Relaxed surfaces of Pr4Zn2P2O5 (R-3m)

Miller indices refer to the conventional cell with roughly a = 4.0 Å, c = 98.9 Å. A slab's termination, or an adsorbate's site, needn't be the most stable one. Unless it was free, the lattice is the bulk crystal's, which may come from another functional.

A (0001) slab (10 O, 4 P, 8 Pr and 4 Zn atoms), relaxed in r2SCAN with the first 17 atoms held:
26
Lattice="3.9654 0 0 -1.9827 3.4341 0 0 0 46.4643" pbc="T T F"
O 0 0 13.578
Pr 0 2.289 14.195
O 1.983 1.145 15.647
Pr 0 0 17.138
O 0 2.289 17.597
Zn 0 2.289 19.662
P 1.983 1.145 20.233
Pr 0 0 22.386
O 0 2.289 23.028
O 0 0 24.806
Pr 0 2.289 25.449
P 1.983 1.145 27.556
Zn 0 0 28.256
Zn 1.983 1.145 30.09
P 0 0 30.791
Pr 0 2.289 32.898
O 1.983 1.145 33.54
O 0 0 7.652
Pr 0 2.289 8.242
O 1.983 1.145 9.732
Pr 0 0 11.184
O 0 2.289 11.803
O 0 2.289 35.325
Pr 1.983 1.145 35.963
P 0 0 38.169
Zn 0 2.289 38.533

A (1 0 -1 10) slab (40 O, 16 P, 32 Pr and 16 Zn atoms), relaxed in r2SCAN with the first 44 atoms held:
104
Lattice="3.9654 0 0 0 34.9003 0 0 0 29.2927" pbc="T T F"
Zn 0 0.115 12.183
O 1.983 17.539 12.192
P 1.983 24.577 12.172
O 0 13.529 12.373
Pr 0 26.986 12.547
O 0 5.806 12.631
Pr 1.983 30.256 12.624
P 1.983 1.153 13.034
Pr 1.983 15.276 12.978
P 0 32.621 13.014
Pr 0 18.498 13.071
Pr 0 3.518 13.425
O 1.983 27.968 13.418
Pr 1.983 6.788 13.501
O 1.983 20.245 13.676
P 0 9.197 13.877
O 0 16.235 13.857
Zn 1.983 33.659 13.866
O 1.983 12.062 14.094
O 1.983 4.501 14.295
Pr 0 22.029 14.268
Zn 1.983 24.789 14.522
Zn 1.983 10.111 14.771
Pr 0 12.871 15.024
O 1.983 30.4 14.997
O 1.983 22.838 15.199
Zn 1.983 1.242 15.427
O 0 18.666 15.436
P 0 25.703 15.416
O 1.983 14.655 15.617
Pr 1.983 28.113 15.791
O 1.983 6.932 15.875
Pr 0 31.382 15.868
Pr 0 16.402 16.222
P 0 2.279 16.279
Pr 1.983 19.624 16.315
P 1.983 33.748 16.258
Pr 1.983 4.645 16.669
Pr 0 7.914 16.746
O 0 29.095 16.662
O 0 21.372 16.92
P 1.983 10.323 17.121
O 1.983 17.361 17.101
Zn 0 34.785 17.11
Pr 0 19.716 8.327
Zn 1.983 22.668 8.333
O 0 17.502 8.532
O 1.983 28.118 8.583
O 1.983 20.705 8.749
P 0 23.653 8.658
Pr 1.983 25.995 9.323
Pr 0 29.134 9.34
Zn 1.983 33.81 9.386
O 1.983 4.502 9.46
P 1.983 31.483 9.63
P 0 0.078 9.697
O 1.983 12.456 9.91
Pr 1.983 17.24 9.86
Pr 0 13.429 10.114
Pr 1.983 2.386 10.217
Pr 0 5.552 10.229
O 0 26.821 10.173
Zn 0 8.948 10.375
P 1.983 7.855 10.532
O 1.983 15.229 10.54
O 0 19.379 10.621
Zn 0 32.368 10.648
O 0 10.818 10.754
O 0 3.287 11.118
Zn 0 23.79 11.182
Pr 1.983 20.983 11.262
O 0 29.264 11.69
Pr 1.983 11.042 11.817
O 0 21.868 11.95
O 0 13.033 17.343
Pr 1.983 23.858 17.476
O 0 5.636 17.603
Pr 1.983 13.918 18.031
Zn 0 11.11 18.111
O 0 31.613 18.175
O 0 24.082 18.538
Zn 0 2.532 18.644
O 0 15.522 18.671
O 1.983 19.671 18.753
P 1.983 27.045 18.761
Zn 0 25.952 18.917
O 0 8.08 19.12
Pr 0 29.349 19.063
Pr 1.983 32.514 19.076
Pr 0 21.471 19.179
Pr 1.983 17.66 19.432
O 1.983 22.445 19.382
P 0 34.823 19.596
P 1.983 3.418 19.663
O 1.983 30.399 19.833
Zn 1.983 1.091 19.907
Pr 0 5.767 19.953
Pr 1.983 8.906 19.97
O 1.983 14.196 20.544
P 0 11.247 20.634
O 1.983 6.782 20.709
O 0 17.398 20.76
Zn 1.983 12.233 20.96
Pr 0 15.184 20.966

A (10-17) slab (40 O, 16 P, 32 Pr and 16 Zn atoms), relaxed in r2SCAN with the first 36 atoms held:
104
Lattice="3.9654 0 0 -1.9827 33.9294 0 0 0 28.785" pbc="T T F"
O 0 21.87 12.121
Pr 1.983 6.866 12.233
Pr 1.983 15.366 12.524
P 1.983 24.701 12.611
O 0 29.416 12.643
O 1.983 4.514 12.805
P 0 9.228 12.837
Pr 0 18.564 12.924
Pr 0 27.063 13.215
O 1.983 12.06 13.327
O 0 16.236 13.49
Zn 1.983 1.161 13.62
Pr 1.983 30.311 13.604
O 1.983 20.245 13.694
Zn 1.983 10.053 13.815
O 1.983 27.957 14.175
P 0 32.628 14.218
Pr 0 12.776 14.331
Pr 0 21.964 14.454
P 0 2.113 14.567
O 1.983 6.783 14.61
Zn 1.983 24.687 14.97
O 1.983 14.495 15.091
Pr 1.983 4.43 15.181
Zn 1.983 33.579 15.165
O 0 18.505 15.295
O 1.983 22.681 15.458
Pr 0 7.677 15.57
Pr 0 16.177 15.861
P 0 25.512 15.948
O 1.983 30.227 15.98
O 0 5.325 16.142
P 1.983 10.039 16.174
Pr 1.983 19.375 16.261
Pr 1.983 27.874 16.552
O 0 12.871 16.664
P 0 0.587 7.708
O 1.983 4.962 7.926
O 0 17.974 8.237
Pr 0 20.197 8.213
Pr 1.983 2.773 8.465
Zn 1.983 23.105 8.642
Zn 1.983 32.59 8.71
Pr 0 5.907 8.81
O 1.983 21.131 8.77
P 0 24.07 9.063
Zn 0 9.252 9.234
P 1.983 8.16 9.343
O 1.983 28.487 9.391
O 0 3.559 9.503
O 1.983 12.84 9.576
Pr 1.983 17.623 9.555
Pr 0 13.803 9.752
O 0 11.057 9.865
Pr 1.983 26.283 9.938
Zn 0 0.761 10.111
O 1.983 15.552 10.098
Pr 0 29.39 10.25
O 0 19.619 10.456
P 1.983 31.717 10.782
O 0 27.084 10.857
Pr 1.983 11.019 10.971
O 0 5.922 11.224
P 1.983 1.28 11.253
Pr 1.983 21.034 11.339
Zn 0 23.889 11.59
Pr 0 3.654 11.849
Zn 0 32.791 11.755
O 1.983 17.816 11.885
O 0 13.923 12.06
O 0 20.817 16.725
O 1.983 16.924 16.9
Pr 0 31.087 16.936
Zn 0 1.95 17.03
Zn 0 10.852 17.195
Pr 1.983 13.706 17.446
P 1.983 33.46 17.532
O 0 28.819 17.561
Pr 1.983 23.722 17.814
O 0 7.657 17.928
P 1.983 3.023 18.003
O 0 15.122 18.328
Pr 0 5.35 18.534
Zn 1.983 0.05 18.674
O 1.983 19.189 18.687
Pr 1.983 8.457 18.847
O 0 23.684 18.92
Pr 0 20.937 19.033
Pr 1.983 17.118 19.23
O 1.983 21.9 19.209
O 0 31.182 19.282
O 1.983 6.253 19.394
P 1.983 26.58 19.442
Zn 0 25.489 19.551
P 0 10.671 19.722
O 1.983 13.61 20.015
Pr 0 28.834 19.975
Zn 1.983 2.15 20.075
Zn 1.983 11.635 20.143
Pr 1.983 31.968 20.32
O 0 16.766 20.548
Pr 0 14.543 20.572
O 1.983 29.778 20.859
P 1.983 0.224 21.077

A (10-14) slab (40 O, 16 P, 32 Pr and 16 Zn atoms), relaxed in r2SCAN with the first 54 atoms held:
104
Lattice="3.9654 0 0 0 33.2861 0 0 0 31.2414" pbc="T T F"
Pr 0 25.933 12.019
Pr 0 6.408 12.419
O 1.983 13.24 12.626
Pr 0 20.736 12.741
Pr 1.983 29.125 12.732
O 0 4.01 12.752
O 1.983 26.726 13.065
Zn 0 0.593 13.227
O 0 17.209 13.231
P 1.983 8.698 13.257
Zn 1.983 23.393 13.528
Pr 0 14.836 13.56
P 0 31.369 13.576
O 1.983 21.347 13.812
O 0 11.466 14.028
P 1.983 1.445 14.264
Zn 0 9.421 14.312
Pr 1.983 17.978 14.28
O 1.983 15.605 14.609
P 0 24.115 14.583
Zn 1.983 32.22 14.613
O 0 6.087 14.775
Pr 0 3.689 15.108
Pr 1.983 12.078 15.099
O 1.983 28.803 15.088
O 0 19.574 15.214
Pr 1.983 26.405 15.421
Pr 1.983 6.881 15.821
O 0 13.713 16.028
Pr 1.983 21.208 16.142
Pr 0 29.597 16.133
O 1.983 4.483 16.154
O 0 27.199 16.466
Zn 1.983 1.066 16.628
O 1.983 17.681 16.632
P 0 9.171 16.658
Zn 0 23.866 16.929
Pr 1.983 15.308 16.962
P 1.983 31.841 16.977
O 0 21.82 17.213
O 1.983 11.939 17.43
P 0 1.917 17.666
Zn 1.983 9.893 17.714
Pr 0 18.45 17.681
O 0 16.077 18.011
P 1.983 24.588 17.984
Zn 0 32.693 18.014
O 1.983 6.56 18.177
Pr 1.983 4.161 18.51
Pr 0 12.551 18.5
O 0 29.276 18.489
O 1.983 20.046 18.615
Pr 0 26.878 18.822
Pr 0 7.353 19.222
P 0 23.038 7.825
O 1.983 27.632 8.317
Pr 1.983 25.29 8.552
Pr 1.983 21.068 9.154
Pr 0 28.446 9.225
O 0 13.408 9.665
O 0 26.068 9.686
O 1.983 17.067 9.8
P 1.983 30.867 10.022
Pr 1.983 14.754 10.056
Zn 0 23.216 10.09
O 0 20.576 10.221
Zn 1.983 33.215 10.297
O 1.983 10.994 10.434
P 0 1.077 10.801
Pr 0 17.712 10.968
P 1.983 23.555 11.22
Zn 0 31.461 11.171
Zn 1.983 9.477 11.273
O 0 15.409 11.298
Pr 0 12.069 11.402
O 1.983 5.59 11.482
O 0 28.296 11.625
Pr 1.983 3.268 11.732
O 1.983 19.216 12.109
O 1.983 14.07 19.133
Pr 1.983 30.018 19.509
O 0 4.99 19.617
Pr 0 21.217 19.839
O 1.983 27.696 19.759
O 0 17.877 19.944
P 1.983 9.731 20.021
Zn 1.983 23.809 19.969
Zn 0 1.825 20.07
Pr 0 15.574 20.273
P 0 32.209 20.44
O 1.983 22.292 20.807
Zn 1.983 0.071 20.944
O 0 12.71 21.021
P 1.983 2.419 21.22
Zn 0 10.071 21.152
Pr 1.983 18.532 21.185
O 1.983 16.219 21.442
O 0 7.218 21.555
O 0 19.878 21.577
Pr 0 4.84 22.017
Pr 1.983 12.218 22.088
Pr 1.983 7.996 22.689
O 1.983 5.654 22.924
P 0 10.248 23.417

A (01-18) slab (40 O, 16 P, 32 Pr and 16 Zn atoms), relaxed in r2SCAN with the first 52 atoms held:
104
Lattice="3.9654 0 0 0 34.2178 0 0 0 30.379" pbc="T T F"
O 0 17.549 12.091
Pr 1.983 22.47 12.27
Pr 0 10.756 12.58
Zn 0 19.539 12.644
P 0 27.758 12.551
O 1.983 15.364 12.672
Pr 1.983 7.613 12.896
O 1.983 24.802 12.918
Pr 1.983 33.211 12.877
P 0 4.326 13.17
O 0 13.064 13.222
Zn 0 30.2 13.229
O 1.983 1.326 13.525
O 0 22.782 13.545
O 1.983 11.044 13.849
Zn 1.983 28.126 13.841
P 1.983 19.783 13.9
Pr 0 16.495 14.174
Pr 0 25.115 14.193
O 0 33.524 14.152
Zn 1.983 4.569 14.426
O 0 8.744 14.398
Pr 1.983 13.352 14.49
P 1.983 30.568 14.519
Pr 0 1.639 14.8
O 1.983 6.559 14.979
O 1.983 16.63 15.4
Pr 0 21.551 15.579
Pr 1.983 9.837 15.889
P 1.983 26.838 15.86
O 0 14.445 15.981
Zn 1.983 18.62 15.953
Pr 0 6.694 16.205
O 0 23.883 16.227
Pr 0 32.292 16.186
P 1.983 3.407 16.479
O 1.983 12.145 16.53
Zn 1.983 29.281 16.538
O 0 0.407 16.834
O 1.983 21.863 16.854
Zn 0 27.207 17.15
O 0 10.125 17.157
P 0 18.864 17.209
Pr 1.983 15.576 17.483
Pr 1.983 24.196 17.502
O 1.983 32.605 17.461
Zn 0 3.65 17.735
O 1.983 7.825 17.707
Pr 0 12.433 17.799
P 0 29.649 17.828
Pr 1.983 0.719 18.109
O 0 5.64 18.288
O 0 10.308 8.504
Zn 1.983 20.888 8.944
Pr 0 23.291 9.017
O 1.983 7.048 9.053
P 1.983 28.716 9.088
Pr 1.983 11.425 9.299
Pr 0 8.328 9.559
O 0 25.448 9.68
Pr 0 34.154 9.694
P 1.983 5.742 10.127
O 1.983 15.597 10.052
O 1.983 23.527 10.223
O 0 2.073 10.342
Zn 0 28.6 10.276
Zn 1.983 30.64 10.292
O 0 12.432 10.42
P 0 20.443 10.424
O 1.983 0.176 10.757
Pr 1.983 25.999 10.754
O 1.983 9.903 10.918
Pr 1.983 17.633 10.91
Zn 0 5.547 11.211
Pr 0 14.548 11.231
P 0 31.633 11.155
Pr 1.983 2.567 11.434
O 0 8.07 11.805
O 0 15.119 18.574
Pr 1.983 20.622 18.945
Pr 0 8.641 19.148
Zn 0 17.642 19.167
P 0 25.774 19.224
Pr 1.983 5.556 19.469
O 1.983 13.286 19.461
O 1.983 23.013 19.622
Pr 1.983 31.408 19.625
P 0 2.746 19.955
O 0 10.757 19.959
O 0 21.116 20.037
Zn 1.983 26.767 20.087
Zn 0 28.806 20.103
O 1.983 33.88 20.156
O 1.983 7.592 20.327
P 1.983 17.447 20.252
Pr 0 23.253 20.685
O 0 31.959 20.699
Pr 0 14.861 20.82
Pr 1.983 11.764 21.08
O 1.983 16.142 21.326
P 1.983 28.691 21.291
Zn 1.983 2.302 21.435
Pr 0 34.116 21.362
O 0 12.882 21.875

A (10-11) slab (30 O, 12 P, 24 Pr and 12 Zn atoms), relaxed in r2SCAN with the first 36 atoms held:
78
Lattice="3.9654 0 0 -1.9827 32.9895 0 0 0 28.6281" pbc="T T F"
O 1.983 4.404 11.875
Zn 1.983 0.956 11.994
P 0 31.413 12.082
P 0 24.094 12.336
O 0 19.511 12.495
O 0 13.597 12.701
P 0 9.015 12.86
P 0 1.696 13.114
Zn 1.983 32.153 13.202
O 1.983 28.705 13.322
Pr 1.983 26.285 13.406
Pr 1.983 21.041 13.588
O 1.983 17.483 13.711
Pr 1.983 15.088 13.794
O 1.983 11.688 13.912
Zn 1.983 9.624 13.984
O 1.983 6.261 14.101
Pr 1.983 3.841 14.185
Pr 0 29.387 14.443
O 0 26.967 14.527
Zn 0 23.603 14.644
O 0 21.539 14.716
Pr 0 18.139 14.834
O 0 15.745 14.917
Pr 0 12.187 15.04
Pr 0 6.943 15.223
O 0 4.523 15.307
Zn 0 1.075 15.426
P 1.983 31.532 15.514
P 1.983 24.213 15.768
O 1.983 19.63 15.927
O 1.983 13.717 16.133
P 1.983 9.134 16.292
P 1.983 1.815 16.546
Zn 0 32.272 16.634
O 0 28.824 16.754
Zn 0 23.433 8.016
P 1.983 24.028 8.758
Zn 0 0.699 9.526
P 1.983 1.67 9.568
O 1.983 13.396 9.897
O 0 18.431 10.031
O 0 28.515 10.007
Pr 0 26.257 10.065
Pr 0 20.601 10.396
O 0 11.616 10.458
Pr 0 14.218 10.484
Pr 0 3.848 10.82
O 0 6.097 10.769
Pr 1.983 29.281 11.029
O 1.983 26.801 11.084
O 1.983 21.394 11.17
Zn 1.983 23.465 11.191
Pr 1.983 11.561 11.434
Pr 1.983 17.882 11.381
O 1.983 15.741 11.473
Pr 1.983 6.864 11.797
Pr 0 26.364 16.831
Pr 0 15.346 17.247
O 0 17.487 17.155
Pr 0 21.667 17.194
Zn 0 9.763 17.437
O 0 6.427 17.544
O 0 11.834 17.458
Pr 0 3.947 17.599
Pr 1.983 29.38 17.808
O 1.983 27.131 17.859
Pr 1.983 19.01 18.144
Pr 1.983 12.627 18.232
O 1.983 21.612 18.17
O 1.983 4.712 18.621
Pr 1.983 6.971 18.563
O 1.983 14.797 18.597
O 0 19.831 18.731
P 0 31.558 19.06
Zn 1.983 32.529 19.102
P 0 9.2 19.87
Zn 1.983 9.795 20.612
